Relaxed point defects in PbAsO2Cl (P212121)

Each is one defect in a periodic cell, named by the atoms that it adds and removes. Nearby atoms may have rearranged, and its site needn't be the most stable one. Unless it was free, the lattice is the bulk crystal's, which may come from another functional.

One O vacancy (As16Cl16O31Pb16, charge +2), loosely relaxed in r2SCAN:
79
Lattice="7.0074 9.985 0 7.0074 -9.985 0 7.0074 0 -11.4489" pbc="T T T"
Pb 13.508 5.038 -11.36
As 13.345 -8.893 -11.132
As 13.42 1.155 -11.052
Cl 14.547 7.635 -11.088
Cl 14.544 -2.592 -10.899
O 16.315 2.519 -10.684
O 9.345 2.466 -10.618
O 11.892 0.728 -10.354
O 18.84 0.744 -10.373
O 13.802 -7.651 -9.774
O 13.785 2.413 -9.724
O 15.178 4.717 -9.633
As 15.434 3.04 -9.169
As 8.411 2.591 -9.116
Pb 9.408 -3.429 -8.951
Pb 16.542 -3.017 -8.873
Cl 11.619 -5.202 -8.72
Cl 11.573 4.804 -8.722
Cl 8.924 0.379 -8.598
Cl 16.368 -0.212 -8.49
Pb 11.613 -8.332 -8.151
Pb 11.847 1.779 -8.144
As 12.65 -1.891 -8.016
As 12.672 8.09 -8.012
O 5.87 -0.231 -7.528
O 12.903 -0.233 -7.509
O 14.274 -2.502 -7.401
O 7.275 -2.478 -7.347
O 9.092 5.74 -6.876
O 9.1 -4.261 -6.771
O 11.682 -2.435 -6.554
O 11.634 7.559 -6.587
Cl 6.581 2.667 -6.224
As 7.574 -3.789 -6.077
As 14.592 -3.791 -6.127
Cl 13.642 2.711 -6.102
Pb 14.552 -0.007 -5.768
Pb 7.51 0.025 -5.75
Pb 11.021 4.972 -5.699
Pb 11.061 -4.995 -5.579
Cl 10.06 2.352 -5.473
Cl 10.097 -7.657 -5.267
As 11.084 -1.188 -5.339
As 11.051 8.801 -5.348
O 15.202 -2.535 -4.927
O 8.156 -2.556 -4.846
O 5.576 -0.724 -4.652
O 12.601 -0.724 -4.625
O 10.764 -2.467 -4.054
O 10.766 7.532 -4.055
O 9.39 5.252 -3.962
O 9.411 -4.741 -3.862
As 9.153 -3.07 -3.397
As 9.139 6.91 -3.449
Pb 8.135 3.381 -3.311
Pb 8.223 -6.677 -3.231
Cl 5.914 5.194 -2.954
Cl 5.908 -4.808 -2.851
Cl 8.092 0.219 -2.767
Cl 15.126 0.191 -2.737
Pb 12.891 -1.673 -2.454
Pb 5.899 -1.621 -2.511
As 11.88 1.906 -2.324
As 4.91 1.962 -2.281
O 11.646 0.248 -1.797
O 4.644 0.276 -1.85
O 10.252 2.511 -1.719
O 3.262 2.555 -1.652
O 8.422 4.274 -1.126
O 8.399 -5.73 -0.966
O 5.817 -7.547 -0.826
O 5.85 2.443 -0.791
Cl 4.06 -2.717 -0.372
As 9.928 3.776 -0.423
Cl 11.006 -2.637 -0.293
As 2.933 3.799 -0.338
Pb 3.023 -0.087 -0.212
Pb 9.934 -0.014 -0.163
Pb 6.242 -5.02 -0.115

One O vacancy (As16Cl16O31Pb16, charge +1, atomic moments summing to 0.5 μB), loosely relaxed in r2SCAN:
79
Lattice="7.0074 9.985 0 7.0074 -9.985 0 7.0074 0 -11.4489" pbc="T T T"
Pb 13.5 5.036 -11.335
As 13.421 -8.833 -11.114
Cl 14.471 -2.458 -11.075
As 13.439 1.193 -11.056
Cl 14.525 7.651 -11.072
O 16.357 2.539 -10.638
O 9.381 2.56 -10.584
O 18.905 0.745 -10.397
O 11.917 0.732 -10.348
O 13.768 -7.57 -9.787
O 13.78 2.45 -9.758
O 15.152 4.719 -9.618
As 8.34 3.063 -9.199
As 15.41 3.051 -9.152
Pb 9.395 -3.365 -8.957
Pb 16.382 -3.236 -8.997
Cl 11.627 -5.219 -8.69
Cl 11.549 4.783 -8.685
Cl 16.502 -0.415 -8.514
Cl 9.431 -0.196 -8.483
Pb 11.66 -8.361 -8.184
Pb 11.65 1.637 -8.158
As 12.609 -1.925 -8.015
As 12.655 8.034 -8.027
O 5.911 -0.278 -7.574
O 12.902 -0.269 -7.525
O 14.237 -2.577 -7.442
O 7.271 -2.546 -7.384
O 9.112 -4.275 -6.778
O 9.099 5.75 -6.844
O 11.686 7.533 -6.551
O 11.677 -2.45 -6.524
Cl 6.571 2.654 -6.255
As 7.584 -3.812 -6.083
As 14.581 -3.804 -6.114
Cl 13.551 2.654 -5.987
Pb 7.557 0.014 -5.856
Pb 14.53 0.028 -5.785
Pb 11.025 4.972 -5.671
Pb 11.05 -5.006 -5.602
Cl 10.02 2.359 -5.399
As 11.077 8.805 -5.368
Cl 10.07 -7.65 -5.304
As 11.081 -1.185 -5.326
O 8.172 -2.543 -4.884
O 15.176 -2.523 -4.933
O 5.593 -0.705 -4.668
O 12.61 -0.729 -4.626
O 10.751 7.549 -4.062
O 10.756 -2.448 -4.027
O 9.392 -4.724 -3.879
O 9.377 5.274 -3.941
As 9.124 6.94 -3.451
As 9.131 -3.055 -3.406
Pb 8.128 3.386 -3.28
Pb 8.194 -6.663 -3.247
Cl 5.91 5.208 -2.946
Cl 5.883 -4.79 -2.811
Cl 8.096 0.227 -2.773
Cl 15.102 0.212 -2.77
Pb 5.882 -1.579 -2.5
Pb 12.892 -1.65 -2.449
As 11.884 1.925 -2.326
As 4.888 1.954 -2.28
O 4.618 0.285 -1.812
O 11.637 0.263 -1.822
O 10.259 2.527 -1.694
O 3.252 2.584 -1.675
O 8.425 4.271 -1.088
O 8.408 -5.697 -0.985
O 5.846 -7.532 -0.847
O 5.826 2.465 -0.792
As 2.953 3.832 -0.364
As 9.944 3.79 -0.395
Cl 4.008 -2.684 -0.332
Cl 10.986 -2.625 -0.286
Pb 6.313 -4.995 -0.083
Pb 2.994 -0.051 -0.079
Pb 9.961 -0.013 -0.147

One Cl vacancy (As16Cl15O32Pb16, charge +1), loosely relaxed in r2SCAN:
79
Lattice="7.0074 9.985 0 7.0074 -9.985 0 7.0074 0 -11.4489" pbc="T T T"
Pb 13.426 -5.245 -11.385
Pb 13.486 5.022 -11.376
As 13.45 -8.804 -11.069
As 13.447 1.194 -11.064
Cl 14.514 7.642 -11.141
O 9.376 2.529 -10.64
O 16.366 2.569 -10.645
O 11.926 0.734 -10.359
O 18.934 0.744 -10.365
O 13.788 -7.485 -9.823
O 13.778 2.467 -9.787
O 15.177 -5.255 -9.657
O 15.132 4.745 -9.653
As 8.424 3.062 -9.169
As 15.402 3.084 -9.164
Pb 9.385 -3.355 -8.989
Pb 16.455 -3.424 -8.905
Cl 11.583 -5.218 -8.705
Cl 11.595 4.812 -8.676
Cl 9.413 -0.192 -8.504
Cl 16.4 -0.209 -8.524
Pb 11.606 -8.35 -8.158
Pb 11.644 1.618 -8.168
As 12.626 -1.943 -7.987
As 12.641 8.062 -8.046
O 5.891 -0.258 -7.564
O 12.877 -0.274 -7.516
O 14.249 -2.552 -7.37
O 7.249 -2.536 -7.416
O 9.097 -4.264 -6.811
O 9.12 5.722 -6.787
O 11.66 7.538 -6.581
O 11.66 -2.461 -6.53
As 7.565 -3.809 -6.122
As 14.59 -3.814 -6.082
Cl 6.566 2.654 -6.131
Cl 13.558 2.659 -6.079
Pb 7.555 0.03 -5.865
Pb 14.539 0.023 -5.807
Pb 11.037 -5.016 -5.628
Pb 11.073 4.949 -5.568
Cl 10.063 -7.66 -5.372
As 11.057 8.798 -5.39
As 11.064 -1.185 -5.334
Cl 10.062 2.339 -5.332
O 8.143 -2.548 -4.912
O 15.182 -2.543 -4.891
O 5.576 -0.705 -4.693
O 12.59 -0.735 -4.629
O 10.762 7.549 -4.063
O 10.722 -2.442 -4.037
O 9.378 -4.732 -3.92
O 9.4 5.264 -3.901
As 9.1 -3.069 -3.436
As 9.14 6.93 -3.423
Pb 8.15 -6.661 -3.311
Pb 8.12 3.362 -3.294
Cl 5.913 5.209 -2.968
Cl 5.866 -4.84 -2.92
Cl 8.082 0.203 -2.776
Cl 15.074 0.194 -2.76
Pb 5.863 -1.605 -2.58
Pb 12.854 -1.647 -2.454
As 4.899 1.929 -2.313
As 11.896 1.941 -2.31
O 4.636 0.256 -1.851
O 11.646 0.287 -1.799
O 3.269 2.529 -1.702
O 10.276 2.545 -1.685
O 8.399 -5.77 -1.092
O 8.41 4.274 -1.101
O 5.855 -7.508 -0.812
O 5.848 2.44 -0.825
Cl 10.793 -2.636 -0.376
As 2.939 3.79 -0.406
As 9.936 3.826 -0.404
Cl 4.239 -2.581 -0.19
Pb 3.011 -0.043 -0.101
Pb 10 0.07 -0.095

One Cl vacancy (As16Cl15O32Pb16, charge -1), loosely relaxed in r2SCAN:
79
Lattice="7.0074 9.985 0 7.0074 -9.985 0 7.0074 0 -11.4489" pbc="T T T"
Pb 13.476 -4.855 -11.381
Pb 13.479 5.014 -11.356
Cl 14.518 7.639 -11.165
As 13.468 -8.795 -11.072
As 13.452 1.22 -11.099
Cl 14.558 -2.285 -10.992
O 9.336 2.566 -10.669
O 16.402 2.532 -10.607
O 11.959 0.705 -10.375
O 18.955 0.71 -10.361
O 13.783 -7.538 -9.769
O 13.808 2.42 -9.758
O 15.149 4.721 -9.652
O 15.14 -5.235 -9.639
As 8.402 3.078 -9.181
As 15.428 3.067 -9.15
Pb 9.377 -3.329 -9.008
Pb 16.427 -3.362 -8.943
Cl 11.608 -5.173 -8.663
Cl 11.61 4.754 -8.707
Cl 9.471 -0.225 -8.569
Cl 16.445 -0.177 -8.505
Pb 11.629 1.611 -8.214
Pb 11.709 -8.362 -8.149
As 12.659 8.113 -8.058
As 12.63 -1.927 -8.034
O 12.897 -0.262 -7.555
O 7.248 -2.584 -7.471
O 5.897 -0.241 -7.504
O 14.243 -2.535 -7.39
O 9.083 -4.274 -6.793
O 9.075 5.732 -6.772
O 11.661 -2.44 -6.558
O 11.666 7.511 -6.635
As 7.55 -3.786 -6.136
As 14.522 -3.845 -6.121
Cl 13.534 2.617 -6.084
Cl 6.546 2.716 -5.989
Pb 14.55 -0.003 -5.83
Pb 11.012 -5.003 -5.624
Pb 11.017 4.974 -5.565
Pb 7.572 0.116 -5.495
Cl 10.023 -7.64 -5.381
As 11.059 -1.177 -5.369
As 11.033 8.683 -5.376
Cl 10.04 2.259 -5.267
O 8.153 -2.5 -4.938
O 15.03 -2.635 -4.832
O 5.525 -0.809 -4.671
O 12.579 -0.701 -4.667
O 10.681 7.282 -4.261
O 10.737 -2.448 -4.077
O 9.341 -4.688 -3.896
O 9.298 5.131 -3.915
As 9.092 -3.013 -3.458
As 9.113 6.806 -3.457
Pb 8.055 3.182 -3.264
Pb 8.101 -6.598 -3.249
Cl 5.839 -4.885 -2.967
Cl 5.881 5.154 -2.939
Cl 15.096 0.193 -2.803
Pb 12.907 -1.668 -2.513
Pb 6.384 -1.14 -2.542
As 11.9 1.905 -2.29
As 4.89 1.997 -2.303
O 11.67 0.229 -1.816
O 4.644 0.332 -1.841
O 10.255 2.452 -1.657
O 3.237 2.618 -1.721
O 8.389 -5.667 -1.094
O 8.383 4.171 -1.077
O 5.837 -7.54 -0.813
O 5.781 2.523 -0.768
As 9.922 -6.137 -0.406
Cl 11 -2.635 -0.354
As 9.932 3.775 -0.408
Cl 4.026 -2.655 -0.165
Pb 3.037 -0.105 -0.129
Pb 10.038 -0.015 -0.068

One Cl vacancy (As16Cl15O32Pb16, charge -2, atomic moments summing to 0.4 μB), relaxed in r2SCAN:
79
Lattice="7.0074 9.985 0 7.0074 -9.985 0 7.0074 0 -11.4489" pbc="T T T"
Pb 16.98 0.1 -11.381
Pb 13.505 -4.966 -11.307
Pb 13.529 4.689 -11.172
Cl 14.43 7.558 -11.092
As 13.524 -8.814 -11.025
Cl 14.496 -2.348 -10.942
O 12.09 0.516 -10.649
O 9.458 2.59 -10.645
O 16.552 2.589 -10.448
O 19.003 0.735 -10.306
O 13.861 -7.488 -9.79
O 15.381 4.865 -9.695
O 15.214 -5.23 -9.624
O 13.9 2.793 -9.606
As 8.496 3.085 -9.165
Pb 9.417 -3.179 -9.055
As 15.483 3.219 -9.019
Pb 16.429 -3.333 -8.886
Cl 11.72 -5.078 -8.642
Pb 12.018 1.682 -8.632
Cl 11.604 4.872 -8.622
Cl 9.469 -0.084 -8.507
Cl 16.505 -0.142 -8.418
Pb 11.685 -8.256 -8.165
As 12.65 -1.892 -8.037
As 12.622 8.17 -8.049
O 12.977 -0.236 -7.588
O 7.224 -2.497 -7.454
O 5.917 -0.174 -7.505
O 14.247 -2.548 -7.384
O 9.077 -4.223 -6.856
O 9.052 5.698 -6.73
O 11.667 -2.384 -6.556
O 11.62 7.596 -6.634
As 7.548 -3.761 -6.172
As 14.498 -3.841 -6.099
Cl 13.479 2.624 -5.959
Cl 6.543 2.722 -6.048
Pb 14.498 0.047 -5.755
Pb 7.466 0.043 -5.668
Pb 10.976 -4.956 -5.638
Cl 9.98 -7.59 -5.475
Pb 10.989 4.933 -5.495
As 11.044 -1.14 -5.358
As 11.022 8.742 -5.318
Cl 10.012 2.301 -5.149
O 8.164 -2.494 -4.981
O 15.012 -2.622 -4.824
O 5.536 -0.77 -4.657
O 12.551 -0.691 -4.625
O 10.672 7.296 -4.231
O 10.707 -2.433 -4.072
O 9.297 -4.682 -3.924
O 9.257 5.158 -3.835
As 9.054 -3.005 -3.47
As 9.09 6.859 -3.429
Pb 8.074 -6.606 -3.242
Pb 8.006 3.244 -3.162
Cl 5.847 5.095 -2.963
Cl 5.81 -4.935 -2.914
Cl 14.936 0.229 -2.752
As 4.715 1.858 -2.547
Pb 12.811 -1.727 -2.419
Pb 6.164 -1.328 -2.238
O 4.236 0.222 -2.185
As 11.9 1.834 -2.246
O 11.627 0.176 -1.751
O 3.209 2.617 -1.751
O 10.288 2.38 -1.533
O 5.894 2.199 -1.17
O 8.416 -5.663 -1.06
O 8.404 4.084 -1.001
O 5.91 -7.602 -0.808
As 9.979 -6.131 -0.439
Cl 10.888 -2.638 -0.356
Cl 3.985 -2.69 -0.293
As 6.549 0.69 -0.259
As 9.981 3.755 -0.325
Pb 3.037 -0.071 -0.169

One Pb vacancy (As16Cl16O32Pb15, charge -2), loosely relaxed in r2SCAN:
79
Lattice="7.0074 9.985 0 7.0074 -9.985 0 7.0074 0 -11.4489" pbc="T T T"
Pb 13.458 -5.003 -11.364
As 13.481 -8.825 -11.098
Cl 14.461 -2.362 -11.068
As 13.459 1.203 -11.06
Cl 14.483 7.686 -11.122
O 9.368 2.561 -10.665
O 16.408 2.599 -10.508
O 11.96 0.673 -10.357
O 18.937 0.762 -10.427
O 13.793 -7.53 -9.821
O 13.784 2.431 -9.737
O 15.121 -5.255 -9.642
O 15.072 4.756 -9.565
As 8.403 3.063 -9.183
As 15.387 3.099 -9.097
Pb 9.335 -3.355 -8.983
Pb 16.387 -3.371 -8.979
Cl 11.593 -5.178 -8.697
Cl 11.533 4.754 -8.734
Cl 9.431 -0.181 -8.523
Cl 16.396 -0.224 -8.481
Pb 11.62 -8.328 -8.249
Pb 11.666 1.652 -8.151
As 12.618 -1.95 -8.002
As 12.61 8.059 -7.988
O 5.881 -0.247 -7.573
O 12.889 -0.29 -7.508
O 14.229 -2.586 -7.399
O 7.239 -2.549 -7.419
O 9.114 -4.225 -6.788
O 9.098 5.709 -6.813
O 11.651 -2.468 -6.529
O 11.702 7.568 -6.478
Cl 6.506 2.696 -6.282
As 7.57 -3.804 -6.108
As 14.602 -3.825 -6.061
Cl 13.564 2.601 -6.053
Pb 14.56 -0.044 -5.794
Pb 7.54 0.158 -5.819
Cl 9.998 2.278 -5.602
Pb 10.964 4.857 -5.58
Pb 11.075 -4.998 -5.544
Cl 10.069 -7.629 -5.328
As 11.068 -1.185 -5.341
As 4.077 -1.112 -5.331
O 8.122 -2.527 -4.901
O 15.204 -2.52 -4.924
O 12.6 -0.768 -4.636
O 5.599 -0.596 -4.65
O 10.708 -2.444 -4.047
O 10.771 7.713 -3.965
O 9.333 -4.725 -3.938
O 9.493 5.313 -3.943
As 9.083 -3.059 -3.436
As 9.17 6.901 -3.423
Pb 8.124 -6.643 -3.237
Cl 5.939 -4.773 -2.942
Cl 5.708 5.177 -2.945
Cl 8.14 0.167 -2.796
Cl 15.123 0.19 -2.782
Pb 5.894 -1.571 -2.519
Pb 12.886 -1.755 -2.446
As 11.85 1.866 -2.282
As 4.956 2 -2.289
O 11.685 0.182 -1.834
O 4.685 0.321 -1.818
O 3.29 2.585 -1.711
O 10.304 2.309 -1.453
O 8.437 -5.686 -1.085
O 8.399 4.209 -1.034
O 5.971 -7.599 -0.922
O 5.791 2.493 -0.736
Cl 3.991 -2.621 -0.351
Cl 10.936 -2.624 -0.395
As 2.965 3.836 -0.4
As 9.914 3.788 -0.409
Pb 9.955 0.067 -0.171
Pb 3.021 -0.002 -0.118
Pb 6.529 4.953 -0.047

One As vacancy (As15Cl16O32Pb16, charge -3), loosely relaxed in r2SCAN:
79
Lattice="7.0074 9.985 0 7.0074 -9.985 0 7.0074 0 -11.4489" pbc="T T T"
Pb 13.433 4.93 -11.372
As 13.552 1.209 -11.136
As 9.738 3.99 -11.06
As 13.378 -8.775 -11.042
Pb 13.561 -5.371 -11.001
Cl 14.444 -2.234 -11.034
Cl 14.368 7.616 -11.035
O 16.461 2.615 -10.646
O 18.889 0.5 -10.415
O 12.049 0.714 -10.422
O 9.869 2.43 -10.258
O 13.427 -7.487 -9.858
O 15.644 -5.154 -9.881
O 13.831 2.581 -9.915
O 15.181 4.801 -9.7
As 15.432 3.137 -9.211
Pb 9.349 -3.251 -9.059
Pb 16.449 -3.249 -9.011
Cl 11.565 -5.14 -8.569
Cl 11.835 4.977 -8.598
Cl 16.299 -0.044 -8.513
Pb 11.358 1.844 -8.488
Cl 9.43 -0.219 -8.445
Pb 11.73 -8.26 -8.323
As 12.597 -1.897 -8.043
As 12.616 8.099 -8.018
O 12.847 -0.25 -7.576
O 14.231 -2.576 -7.471
O 5.879 -0.23 -7.525
O 7.236 -2.516 -7.4
O 9.077 -4.268 -6.823
O 9.135 5.753 -6.838
O 11.667 -2.434 -6.529
O 11.654 7.565 -6.547
As 14.591 -3.819 -6.17
As 7.556 -3.812 -6.122
Cl 13.494 2.694 -6.075
Cl 6.508 2.643 -6.033
Pb 14.466 0.137 -5.942
Pb 7.503 0.016 -5.785
Pb 11.009 -5.009 -5.611
Pb 11.053 4.991 -5.573
Cl 10.028 -7.614 -5.47
As 11.052 -1.158 -5.369
Cl 9.986 2.387 -5.397
As 4.084 -1.184 -5.3
O 8.176 -2.577 -4.912
O 15.137 -2.56 -4.943
O 12.569 -0.675 -4.665
O 5.619 -0.806 -4.597
O 10.718 7.481 -4.067
O 10.736 -2.399 -4.036
O 9.345 5.236 -3.919
O 9.451 -4.719 -3.812
As 9.072 6.909 -3.461
As 9.12 -3.056 -3.412
Pb 8.099 3.311 -3.256
Cl 5.941 5.232 -2.997
Pb 8.459 -6.791 -2.941
Cl 5.948 -4.905 -2.9
Cl 8.137 0.149 -2.803
Cl 15.055 0.162 -2.809
Pb 12.817 -1.617 -2.503
As 4.981 1.801 -2.422
As 11.816 1.89 -2.382
Pb 5.853 -1.814 -2.283
O 11.493 0.224 -1.923
O 3.413 2.325 -1.859
O 4.798 0.156 -1.798
O 10.192 2.565 -1.775
O 8.41 4.297 -1.097
O 5.974 2.41 -0.941
O 12.691 2.376 -0.886
O 8.335 -6.325 -0.69
As 9.971 3.847 -0.47
Cl 3.858 -2.655 -0.406
Cl 10.907 -2.678 -0.426
Pb 2.97 0.457 -0.19
Pb 9.929 -0.049 -0.105

One As vacancy (As15Cl16O32Pb16, charge -2, atomic moments summing to 0.8 μB), loosely relaxed in r2SCAN:
79
Lattice="7.0074 9.985 0 7.0074 -9.985 0 7.0074 0 -11.4489" pbc="T T T"
Pb 13.468 4.944 -11.373
As 13.393 -8.738 -11.069
Pb 13.342 -5.304 -11.078
As 13.564 1.201 -11.139
Cl 14.381 7.619 -11.051
Cl 14.43 -2.275 -10.978
As 9.474 3.904 -10.899
O 16.452 2.594 -10.665
O 18.907 0.54 -10.433
O 12.05 0.722 -10.431
O 9.801 2.403 -10.182
O 13.428 -7.416 -9.917
O 13.844 2.546 -9.891
O 15.516 -5.111 -9.815
O 15.187 4.786 -9.702
As 15.447 3.123 -9.212
Pb 9.34 -3.249 -9.034
Pb 16.442 -3.136 -8.967
Cl 11.746 4.956 -8.682
Cl 11.598 -5.104 -8.606
Cl 16.33 -0.056 -8.496
Cl 9.476 -0.223 -8.441
Pb 11.498 1.75 -8.386
Pb 11.768 -8.248 -8.334
As 12.599 -1.883 -8.04
As 12.64 8.102 -8.036
O 12.854 -0.228 -7.569
O 5.903 -0.225 -7.548
O 7.248 -2.52 -7.4
O 14.238 -2.53 -7.448
O 9.088 -4.267 -6.815
O 9.136 5.792 -6.835
O 11.652 7.575 -6.581
O 11.671 -2.422 -6.534
As 14.59 -3.797 -6.161
As 7.561 -3.821 -6.12
Cl 13.523 2.664 -6.072
Cl 6.506 2.643 -6.011
Pb 14.482 0.12 -5.902
Pb 7.529 0.019 -5.808
Pb 11.024 -4.999 -5.602
Pb 11.053 4.992 -5.611
Cl 10.032 -7.62 -5.426
As 11.054 -1.162 -5.355
Cl 9.985 2.384 -5.442
As 4.088 -1.187 -5.32
O 8.174 -2.59 -4.902
O 15.131 -2.549 -4.924
O 12.575 -0.687 -4.656
O 5.629 -0.812 -4.624
O 10.729 7.472 -4.092
O 10.743 -2.423 -4.042
O 9.347 5.232 -3.947
O 9.461 -4.734 -3.815
As 9.089 6.9 -3.462
As 9.126 -3.07 -3.41
Pb 8.097 3.311 -3.279
Pb 8.49 -6.802 -2.984
Cl 5.953 5.223 -3.013
Cl 5.971 -4.892 -2.867
Cl 8.14 0.14 -2.801
Cl 15.085 0.147 -2.805
Pb 12.824 -1.638 -2.498
Pb 5.892 -1.778 -2.36
As 4.956 1.845 -2.4
As 11.809 1.876 -2.408
O 11.504 0.212 -1.919
O 4.776 0.168 -1.827
O 3.403 2.362 -1.787
O 10.189 2.543 -1.785
O 8.423 4.299 -1.112
O 5.989 2.406 -0.936
O 12.703 2.391 -0.93
O 8.267 -6.235 -0.684
As 9.971 3.822 -0.483
Cl 10.879 -2.764 -0.41
Cl 3.885 -2.624 -0.398
Pb 3.03 0.332 -0.203
Pb 9.953 -0.059 -0.113

One interstitial O atom (As16Cl16O33Pb16, charge -2), loosely relaxed in r2SCAN:
81
Lattice="7.0074 9.985 0 7.0074 -9.985 0 7.0074 0 -11.4489" pbc="T T T"
Pb 13.461 -5.005 -11.393
As 13.482 -8.754 -11.15
As 16.659 4.082 -11.177
As 13.454 1.333 -11.105
Cl 14.373 -2.315 -11.036
Cl 14.457 7.897 -10.935
O 9.367 2.578 -10.71
O 11.894 0.843 -10.485
O 18.95 0.842 -10.43
O 16.249 2.462 -10.334
O 13.612 3.014 -10.267
O 15.593 5.012 -10.073
O 13.818 -7.481 -9.838
O 15.16 -5.222 -9.718
As 8.43 3.106 -9.223
Pb 16.424 -3.32 -9.099
Pb 9.448 -3.181 -9.026
O 14.232 1.063 -9.044
As 14.938 2.67 -9.021
Cl 11.646 4.857 -8.686
Cl 11.763 -5.112 -8.641
Cl 9.393 -0.031 -8.517
Cl 16.805 -0.421 -8.352
Pb 11.703 -8.34 -8.23
Pb 11.782 1.543 -8.228
As 12.645 8.06 -8.037
As 12.555 -2.061 -7.921
O 5.968 -0.266 -7.568
O 7.284 -2.567 -7.466
O 14.23 -2.551 -7.354
O 12.62 -0.423 -7.306
O 9.112 -4.33 -6.902
O 9.15 5.714 -6.87
O 11.769 7.522 -6.507
O 11.655 -2.654 -6.439
As 7.6 -3.86 -6.193
As 14.641 -3.875 -6.121
Cl 6.556 2.582 -6.076
Pb 7.584 -0.002 -5.857
Cl 13.474 2.535 -5.875
Pb 14.52 -0.106 -5.848
Pb 11.024 -5.11 -5.666
Pb 11.079 4.924 -5.69
Cl 9.935 -7.733 -5.533
Cl 10.049 2.295 -5.509
As 11.115 -1.312 -5.276
As 4.117 -1.221 -5.323
O 8.209 -2.621 -4.976
O 8.25 7.355 -4.92
O 12.651 -0.915 -4.563
O 5.643 -0.74 -4.63
O 9.366 -4.831 -3.966
O 10.725 -2.541 -3.965
O 10.805 7.495 -4.022
O 9.499 5.177 -3.915
As 9.082 -3.172 -3.455
As 9.187 6.828 -3.431
Pb 8.09 -6.709 -3.263
Cl 6.046 5.133 -3.091
Cl 5.966 -4.775 -3.031
Pb 8.458 3.171 -3.042
Cl 15.187 0.087 -2.865
Cl 8.184 0.034 -2.818
As 4.816 1.924 -2.455
Pb 5.862 -1.63 -2.435
As 11.897 1.849 -2.358
Pb 12.931 -1.754 -2.346
O 4.58 0.254 -1.913
O 11.827 0.173 -1.758
O 3.171 2.519 -1.767
O 10.326 2.277 -1.726
O 8.42 -5.663 -1.133
O 5.778 2.511 -1.095
O 8.414 4.161 -0.988
O 5.945 -7.512 -0.928
As 9.955 -6.167 -0.483
Cl 3.905 -2.659 -0.362
Cl 10.863 -2.628 -0.398
Pb 2.961 0.066 -0.177
Pb 9.99 0.245 -0.182
Pb 6.467 5.035 -0.041

One interstitial O atom (As16Cl16O33Pb16, charge -1, atomic moments summing to 0.8 μB), loosely relaxed in r2SCAN:
81
Lattice="7.0074 9.985 0 7.0074 -9.985 0 7.0074 0 -11.4489" pbc="T T T"
Pb 13.451 -5.019 -11.398
Pb 13.49 5.063 -11.386
As 16.688 4.138 -11.246
As 13.488 -8.763 -11.129
Cl 14.41 -2.348 -11.122
As 13.289 1.298 -11.09
Cl 14.478 7.798 -10.989
O 9.36 2.567 -10.704
O 16.329 2.433 -10.606
O 11.812 0.792 -10.392
O 18.981 0.782 -10.391
O 13.626 2.863 -10.176
O 15.619 4.843 -9.971
O 13.822 -7.495 -9.805
O 14.56 0.696 -9.806
O 15.163 -5.216 -9.721
As 15.134 2.332 -9.252
As 8.433 3.116 -9.22
Pb 16.394 -3.299 -9.09
Pb 9.479 -3.289 -8.947
Cl 11.579 4.841 -8.694
Cl 11.789 -5.087 -8.607
Cl 9.354 -0.088 -8.466
Pb 11.776 -8.328 -8.191
Cl 16.769 -0.336 -8.234
Pb 11.522 1.63 -8.093
As 12.585 -1.921 -7.967
As 12.648 8.062 -8
O 5.982 -0.269 -7.52
O 7.266 -2.6 -7.444
O 12.738 -0.26 -7.416
O 14.228 -2.448 -7.33
O 9.114 5.773 -6.859
O 9.104 -4.346 -6.845
O 11.614 -2.5 -6.522
O 11.755 7.535 -6.477
As 7.586 -3.863 -6.146
As 14.602 -3.804 -6.121
Cl 13.53 2.606 -6.09
Cl 6.58 2.613 -6.047
Pb 14.529 -0.063 -5.803
Pb 7.566 0.007 -5.779
Pb 11.059 5.004 -5.685
Pb 11.053 -5.062 -5.608
Cl 10 -7.673 -5.455
Cl 10.078 2.296 -5.522
As 4.099 -1.2 -5.292
As 11.082 -1.247 -5.278
O 8.192 -2.605 -4.946
O 8.209 7.393 -4.885
O 12.634 -0.856 -4.597
O 5.619 -0.721 -4.591
O 10.735 -2.529 -4.01
O 10.782 7.5 -4.008
O 9.369 -4.804 -3.933
O 9.466 5.199 -3.928
As 9.095 -3.142 -3.439
As 9.162 6.842 -3.415
Pb 8.082 -6.681 -3.282
Cl 5.949 -4.773 -3.025
Pb 8.464 3.209 -3.032
Cl 5.975 5.116 -2.974
Cl 15.194 0.105 -2.809
Cl 8.117 0.082 -2.718
Pb 5.847 -1.677 -2.41
Pb 12.929 -1.734 -2.39
As 4.784 1.857 -2.446
As 11.92 1.881 -2.363
O 4.537 0.217 -1.861
O 11.812 0.193 -1.795
O 10.351 2.362 -1.787
O 3.187 2.507 -1.764
O 8.414 -5.697 -1.143
O 5.79 2.452 -1.055
O 8.415 4.289 -1.011
O 5.922 -7.517 -0.88
As 9.948 -6.178 -0.48
Cl 10.937 -2.681 -0.386
Cl 3.905 -2.652 -0.34
Pb 2.853 -0.009 -0.173
Pb 10.047 0.148 -0.199
